Relaxed structures from a DFT study of these cases:
- solid Sr(C9H23N3)(C2H12B2N)2 (C9H23N3 has SMILES CN(C)CCN(C)CCN(C)C, C2H12B2N has SMILES [BH3-][N+]([BH3-])(C)C); molecular crystal, 4 formula units per primitive cell, hypothetical packing copied from the Ba analogue
- gaseous Sr(C9H23N3)(C2H12B2N)2 (C9H23N3 has SMILES CN(C)CCN(C)CCN(C)C, C2H12B2N has SMILES [BH3-][N+]([BH3-])(C)C); 4 formula units per primitive cell, hypothetical packing copied from the Ba analogue

They can include metastable forms, forms that only their symmetry keeps from distorting, and reference structures, such as a clean host or a free molecule. Many lattices were held, and may come from another functional.

The crystal (Sr(C9H23N3)(C2H12B2N)2), relaxed in rev-vdW-DF2 with the lattice free:
{"group": "P2_1/c", "cell": {"a": 9.258, "b": 18.173, "c": 16.418, "beta": 118.64}, "sites": [["B", "4e", 0.178, 0.1859, 0.4236], ["B", "4e", 0.2201, 0.1529, 0.5884], ["B", "4e", 0.3399, 0.0802, 0.1283], ["B", "4e", 0.4728, 0.6681, 0.2351], ["C", "4e", 0.0537, 0.639, 0.0548], ["C", "4e", 0.1459, 0.72, 0.8301], ["C", "4e", 0.1632, 0.0552, 0.4674], ["C", "4e", 0.1744, 0.7362, 0.4155], ["C", "4e", 0.203, 0.6145, 0.3649], ["C", "4e", 0.2199, 0.093, 0.8914], ["C", "4e", 0.2745, 0.6623, 0.7486], ["C", "4e", 0.3069, 0.0914, 0.2708], ["C", "4e", 0.3215, 0.1917, 0.8366], ["C", "4e", 0.3301, 0.6166, 0.898], ["C", "4e", 0.3359, 0.643, 0.528], ["C", "4e", 0.4517, 0.5308, 0.216], ["C", "4e", 0.4927, 0.5975, 0.5656], ["H", "4e", 0.0478, 0.6787, 0.8155], ["H", "4e", 0.0532, 0.7181, 0.407], ["H", "4e", 0.0831, 0.6971, 0.0513], ["H", "4e", 0.0918, 0.606, 0.012], ["H", "4e", 0.0937, 0.5935, 0.3688], ["H", "4e", 0.0937, 0.0403, 0.3933], ["H", "4e", 0.0996, 0.7439, 0.2689], ["H", "4e", 0.1016, 0.1706, 0.3411], ["H", "4e", 0.1126, 0.1261, 0.8807], ["H", "4e", 0.1209, 0.6209, 0.1275], ["H", "4e", 0.1298, 0.0177, 0.5085], ["H", "4e", 0.146, 0.2493, 0.437], ["H", "4e", 0.1629, 0.6352, 0.2944], ["H", "4e", 0.1745, 0.6211, 0.714], ["H", "4e", 0.1785, 0.1102, 0.6312], ["H", "4e", 0.1842, 0.2167, 0.5965], ["H", "4e", 0.1874, 0.0618, 0.8265], ["H", "4e", 0.2051, 0.22, 0.8178], ["H", "4e", 0.2214, 0.1375, 0.2387], ["H", "4e", 0.2244, 0.5777, 0.8667], ["H", "4e", 0.2296, 0.728, 0.9772], ["H", "4e", 0.2359, 0.6085, 0.5271], ["H", "4e", 0.2375, 0.0392, 0.2509], ["H", "4e", 0.2398, 0.1307, 0.0919], ["H", "4e", 0.2443, 0.7114, 0.7043], ["H", "4e", 0.2477, 0.0538, 0.9481], ["H", "4e", 0.2678, 0.021, 0.108], ["H", "4e", 0.2882, 0.5686, 0.377], ["H", "4e", 0.2956, 0.05, 0.4907], ["H", "4e", 0.3092, 0.1607, 0.7754], ["H", "4e", 0.3272, 0.1784, 0.4512], ["H", "4e", 0.3526, 0.6308, 0.9684], ["H", "4e", 0.3539, 0.6896, 0.5749], ["H", "4e", 0.3582, 0.5305, 0.2391], ["H", "4e", 0.368, 0.0983, 0.3467], ["H", "4e", 0.369, 0.6668, 0.2617], ["H", "4e", 0.3691, 0.1474, 0.616], ["H", "4e", 0.3896, 0.6385, 0.7561], ["H", "4e", 0.3901, 0.5384, 0.1401], ["H", "4e", 0.4052, 0.6767, 0.1506], ["H", "4e", 0.4166, 0.234, 0.8545], ["H", "4e", 0.4272, 0.2177, 0.2265], ["H", "4e", 0.4403, 0.5889, 0.9039], ["H", "4e", 0.4458, 0.0815, 0.103], ["H", "4e", 0.4797, 0.5543, 0.5154], ["H", "4e", 0.4831, 0.5223, 0.7661], ["H", "4e", 0.489, 0.0688, 0.8703], ["N", "4e", 0.1262, 0.1321, 0.4809], ["N", "4e", 0.2862, 0.6728, 0.4342], ["N", "4e", 0.2966, 0.6831, 0.8406], ["N", "4e", 0.3611, 0.1419, 0.9155], ["N", "4e", 0.4307, 0.0918, 0.2378], ["Sr", "4e", 0.4339, 0.2216, 0.0744]]}

A free molecule (4 B, 13 C, 47 H, 5 N and 1 Sr atoms), relaxed in rev-vdW-DF2:
70
pbc="F F F"
H 1.085 4.542 -2.452
H 0.476 2.984 -3.095
H 2.193 3.438 -3.351
H 3.131 3.004 0.158
H 2.609 4.552 -0.575
H 3.723 3.451 -1.472
H -3.141 -2.72 -3.571
H -2.001 -1.363 -3.848
H -3.765 -1.052 -3.863
H -5.018 -1.148 -1.796
H -4.18 -1.555 -0.266
H -4.403 -2.821 -1.513
H -2.857 1.953 1.033
H -1.417 2.82 1.625
H -2.732 2.383 2.774
H -3.066 -0.01 3.345
H -2.05 -1.249 2.535
H -3.214 -0.311 1.579
H 1.74 -4.342 0.11
H 0.312 -3.704 -0.78
H 0.411 -3.5 0.975
H 2.861 -1.299 -1.661
H 1.6 -2.412 -2.263
H 3.096 -3.078 -1.529
H 2.965 0.603 3.344
H 1.939 1.713 2.366
H 3.11 0.676 1.553
H -1.104 1.02 4.202
H 0.004 1.852 3.091
H 3.322 -1.15 0.56
H 3.34 -2.87 1.012
H 0.962 -0.161 4.345
H -0.132 -1.201 3.414
H 1.298 -2.418 2.49
H 2.83 -1.707 3.028
H 0.217 4.071 -0.111
H 3.065 1.241 -2.409
H -3.545 0.848 -2.211
H -1.943 -3.42 -1.46
H 0.757 2.291 0.65
H -0.516 2.386 -0.921
H 2.324 0.745 -0.606
H 1.125 0.752 -2.244
H -2.594 0.381 -0.503
H -1.566 0.465 -2.247
H -1.709 -1.983 -0.073
H -0.69 -1.885 -1.826
C 1.343 3.491 -2.652
C 2.865 3.502 -0.784
C -2.962 -1.647 -3.4
C -4.212 -1.749 -1.347
C -2.163 2.055 1.878
C -2.507 -0.256 2.417
C 1.003 -3.512 0.049
C 2.352 -2.255 -1.477
C 2.404 0.721 2.392
C -0.548 0.912 3.244
C 2.68 -1.981 0.891
C 0.426 -0.252 3.375
C 2.049 -1.653 2.238
N 1.696 2.81 -1.38
N -2.91 -1.368 -1.943
N -1.491 0.765 2.12
N 1.682 -2.224 -0.165
N 1.385 -0.334 2.256
B 0.457 2.904 -0.378
B 2.084 1.295 -1.686
B -2.644 0.191 -1.72
B -1.746 -2.227 -1.289
Sr -0.094 0.001 -0.185
